Relaxed structures: In0.5Ga0.5As/In0.25Al0.3125Ga0.4375As0.6875P0.3125 on In0.375Ga0.625As(001)

Each layer is strained to the substrate's lattice, and an alloy is one quasirandom cell.

Bulk In0.25Al0.3125Ga0.4375As0.6875P0.3125, strained in its (001) plane (5 Al, 11 As, 7 Ga, 4 In and 5 P atoms), relaxed in r2SCAN+rVV10:
32
Lattice="8.2222 0 0 0 8.2222 0 0 0 11.1559" pbc="T T T"
Ga 0.011 0.069 0.735
In 4.115 0.013 0.762
Al 0.039 4.049 0.765
Al 4.069 4.09 0.808
P 6.179 4.008 2.008
P 6.282 0.097 2.091
P 2.038 4.107 2.131
As 1.955 0.001 2.213
Ga 6.196 2.067 3.428
Ga 2.038 2.113 3.478
Ga 1.99 6.108 3.499
In 6.231 6.148 3.458
As 4.109 2.064 4.819
As 0.008 2.079 4.856
P 0.103 6.151 4.923
As 4.011 6.16 4.894
Ga 4.058 0.023 6.229
Al 0.04 4.148 6.208
Al 4.06 4.092 6.243
Ga 0.05 8.196 6.194
As 6.18 4.113 7.462
As 6.177 8.221 7.497
As 2.039 0.009 7.695
As 2.023 4.101 7.671
Ga 1.988 2.068 9.094
In 6.237 2.077 9.072
In 6.186 6.146 9.062
Al 2.031 6.151 9.082
As 4.016 2.161 10.465
As 4.021 6.054 10.505
P 0.102 2.066 10.556
As 0.085 6.163 10.592

A superlattice of the two layers (7 Al, 39 As, 23 Ga, 18 In and 9 P atoms), relaxed in r2SCAN:
96
Lattice="8.2222 0 0 0 8.2222 0 0 0 34.4972" pbc="T T T"
Ga 4.132 4.115 0.677
Ga 8.212 4.154 0.688
Ga 4.122 8.217 0.673
In 8.22 8.185 0.694
As 2.065 4.099 2.019
As 2.175 0.018 2.131
As 6.166 4.198 2.09
As 6.057 8.127 2.183
In 6.137 2.084 3.648
Ga 6.121 6.128 3.618
In 2.101 2.1 3.683
In 2.1 6.131 3.652
As 8.108 6.166 5.051
As 8.221 2.049 5.198
As 4.228 6.065 5.184
As 4.13 2.166 5.313
Ga 4.161 4.156 6.728
In 8.185 4.154 6.718
In 4.153 8.189 6.725
In 8.174 8.173 6.726
As 2.165 4.22 8.149
As 6.065 4.119 8.273
As 2.056 8.117 8.262
As 6.16 0.01 8.387
In 2.095 2.09 9.688
Ga 6.123 2.098 9.714
Ga 2.1 6.134 9.675
Ga 6.131 6.143 9.693
As 0.004 6.071 10.994
As 8.12 2.162 11.114
As 4.116 6.167 11.131
As 4.211 2.053 11.252
Ga 8.185 4.16 12.515
In 8.183 8.186 12.539
Ga 4.139 4.152 12.57
Ga 4.154 8.178 12.593
As 2.027 4.132 13.856
As 6.188 4.226 13.971
As 2.141 8.209 13.975
As 6.086 8.107 14.111
In 2.043 2.098 15.483
In 6.168 2.103 15.509
In 2.036 6.13 15.54
Ga 6.17 6.114 15.548
As 4.202 6.027 17.007
As 0.006 2.068 17.111
As 4.092 2.188 17.064
As 8.115 6.152 17.076
In 4.15 8.208 18.439
Ga 8.165 0.004 18.454
Al 4.112 4.117 18.535
Al 8.206 4.106 18.495
P 6.173 4.024 19.791
P 2.033 4.141 19.809
P 6.258 0.083 19.857
As 1.954 8.193 19.867
Ga 2.03 2.108 21.14
Ga 6.192 2.066 21.172
Ga 1.993 6.113 21.217
In 6.217 6.152 21.236
As 4.086 2.065 22.533
As 0.024 2.076 22.568
As 3.992 6.161 22.645
P 0.114 6.152 22.658
Al 0.049 4.142 23.935
Ga 0.059 8.199 23.923
Ga 4.048 0.031 23.964
Al 4.051 4.085 23.977
As 6.179 0.001 25.224
As 6.182 4.107 25.192
As 2.036 0.01 25.435
As 2.022 4.097 25.414
Ga 1.988 2.062 26.834
In 6.242 2.072 26.81
In 6.192 6.147 26.796
Al 2.033 6.152 26.818
As 4.016 2.148 28.201
As 4.019 6.065 28.242
P 0.109 2.06 28.3
As 0.094 6.164 28.338
In 4.105 0.014 29.683
Ga 0.025 0.07 29.651
Al 0.054 4.044 29.66
Al 4.067 4.087 29.68
P 6.172 4.005 30.861
P 6.288 0.102 30.994
P 2.059 4.093 31.034
As 1.953 0 31.17
Ga 6.184 2.095 32.306
In 6.23 6.126 32.318
Ga 2.053 2.131 32.436
Ga 2.002 6.072 32.425
As 4.158 2.063 33.767
As 8.186 2.167 33.751
P 0.078 6.051 33.792
As 4.049 6.158 33.794
